Relaxed structures: I-42d CuGaSe2(110) on F-43m GaAs(110)

1 cell of CuGaSe2(110) on 2 of GaAs(110), with [1-11] along [1-1-2]; the film is strained by +2.4% and +1.0% in the plane and −1.3% along its normal. The learned potential PET-MAD placed the film on the substrate, for up to three pairs of terminations. DFT then relaxed up to 6 Å on each side of the interface, with the rest of the substrate held and the rest of the film rigid, and the same atoms of each slab alone.

The interface (24 As, 12 Cu, 36 Ga and 24 Se atoms), relaxed in r2SCAN+rVV10:
96
Lattice="3.9949 5.6497 0 -3.9949 5.6497 0 0 0 60.48" pbc="T T F"
As -0.008 1.229 7.261
As -0.008 6.878 7.261
Ga -2.005 8.071 7.93
Ga 1.99 8.071 7.93
Ga -0.001 0.015 9.414
Ga -0.001 5.665 9.414
As -2 4.246 9.514
As 1.995 4.246 9.514
As -0.001 1.387 11.48
As -0.001 7.037 11.48
Ga -1.998 8.46 11.511
Ga 1.997 8.46 11.511
Ga 0 0 13.493
As -1.998 4.237 13.493
As 1.997 4.237 13.493
Ga 0 5.65 13.493
As 0 1.412 15.491
Ga -1.997 2.825 15.491
Ga 1.997 2.825 15.491
As 0 7.062 15.491
Ga 0 0 17.488
As -1.998 4.237 17.488
As 1.997 4.237 17.488
Ga 0 5.65 17.488
As 0 1.412 19.485
Ga -1.997 2.825 19.485
Ga 1.997 2.825 19.485
As 0 7.062 19.485
Ga 0 0 21.483
As -1.998 4.237 21.483
As 1.997 4.237 21.483
Ga 0 5.65 21.483
As 0 1.412 23.48
Ga -1.997 2.825 23.48
Ga 1.997 2.825 23.48
As 0 7.062 23.48
As -1.994 4.236 25.471
As 1.997 4.24 25.477
Ga -3.989 5.65 25.48
Ga -0.003 5.653 25.477
As -0.012 1.422 27.479
Ga -1.998 2.869 27.497
As 0.018 7.071 27.469
Ga -1.992 8.46 27.461
Ga -3.917 5.551 29.389
Ga -0.08 5.605 29.418
As 1.985 4.244 29.462
As -1.982 4.13 29.561
Ga -1.905 8.407 31.383
Cu 1.958 8.373 31.426
Se -0.006 1.361 31.458
Se 0.021 6.947 31.478
Se -1.966 4.118 33.395
Se 1.987 4.118 33.409
Cu 0.008 5.507 33.396
Ga 0.011 11.135 33.407
Se -0.002 6.947 35.328
Cu -1.984 8.327 35.343
Se 0.025 1.294 35.354
Ga 2.005 8.338 35.355
Se -1.998 4.122 37.314
Se 2.02 4.119 37.274
Ga 0.011 5.522 37.294
Cu 0.009 11.156 37.3
Se 0 1.299 39.229
Ga -1.984 8.347 39.249
Cu 2.005 8.329 39.246
Se 0.023 6.943 39.269
Se -1.975 4.119 41.18
Se 1.997 4.122 41.22
Cu 0.009 5.506 41.205
Ga 0.011 11.172 41.2
Se 0 6.948 43.134
Se 0.022 1.293 43.174
Cu -1.99 8.329 43.151
Ga 2.01 8.347 43.154
Se -1.998 4.122 45.125
Se 2.02 4.119 45.085
Ga 0.011 5.522 45.105
Cu 0.009 11.156 45.11
Se 0 1.299 47.04
Se 0.023 6.943 47.08
Ga -1.984 8.347 47.06
Cu 2.005 8.329 47.057
Se -1.978 4.105 48.982
Se 2.01 4.144 49.03
Cu -0.002 5.509 49.05
Ga 0.035 11.185 49.015
Se 0.052 1.346 50.954
Se -0.081 7.002 50.955
Ga 1.979 8.294 50.953
Cu 1.962 2.937 51.125
Ga 0.133 5.051 52.33
Cu -0.068 10.74 52.331
Se -1.975 4.042 52.907
Se 2.025 4.072 53.224

The strained slab of I-42d CuGaSe2(110) alone (12 Cu, 12 Ga and 24 Se atoms), relaxed in r2SCAN+rVV10:
48
Lattice="3.9949 5.6497 0 -3.9949 5.6497 0 0 0 35.84" pbc="T T F"
Se 0.022 6.896 6.875
Se 0.018 1.224 7.191
Ga -1.867 7.885 7.765
Cu 1.923 7.92 7.764
Cu -0.034 5.77 8.977
Se -1.948 4.176 9.14
Se 1.912 4.181 9.142
Ga -0.023 11.124 9.144
Cu -2.003 8.335 11.049
Se 0.018 1.284 11.114
Se 0.01 6.975 11.069
Ga 2.034 8.364 11.08
Se 2.021 4.12 13.015
Ga 0.013 5.523 13.035
Cu 0.011 11.157 13.04
Se -1.996 4.124 13.055
Se 0.001 1.3 14.97
Se 0.024 6.944 15.009
Ga -1.983 8.349 14.989
Cu 2.007 8.33 14.986
Se -1.973 4.12 16.92
Cu 0.011 5.508 16.946
Ga 0.013 11.173 16.94
Se 1.999 4.124 16.96
Se 0.024 1.294 18.915
Se 0.001 6.95 18.875
Cu -1.988 8.33 18.892
Ga 2.012 8.349 18.895
Se 2.021 4.12 20.826
Ga 0.013 5.523 20.846
Se -1.996 4.124 20.866
Cu 0.011 11.157 20.851
Se 0.001 1.3 22.78
Se 0.024 6.944 22.82
Ga -1.983 8.349 22.8
Cu 2.007 8.33 22.797
Se -1.976 4.107 24.723
Se 2.011 4.145 24.77
Cu 0 5.51 24.79
Ga 0.036 11.187 24.756
Se 0.053 1.348 26.695
Se -0.08 7.004 26.696
Ga 1.981 8.296 26.693
Cu 1.964 2.938 26.866
Ga 0.135 5.052 28.07
Cu -0.066 10.741 28.072
Se -1.974 4.044 28.648
Se 2.027 4.074 28.965
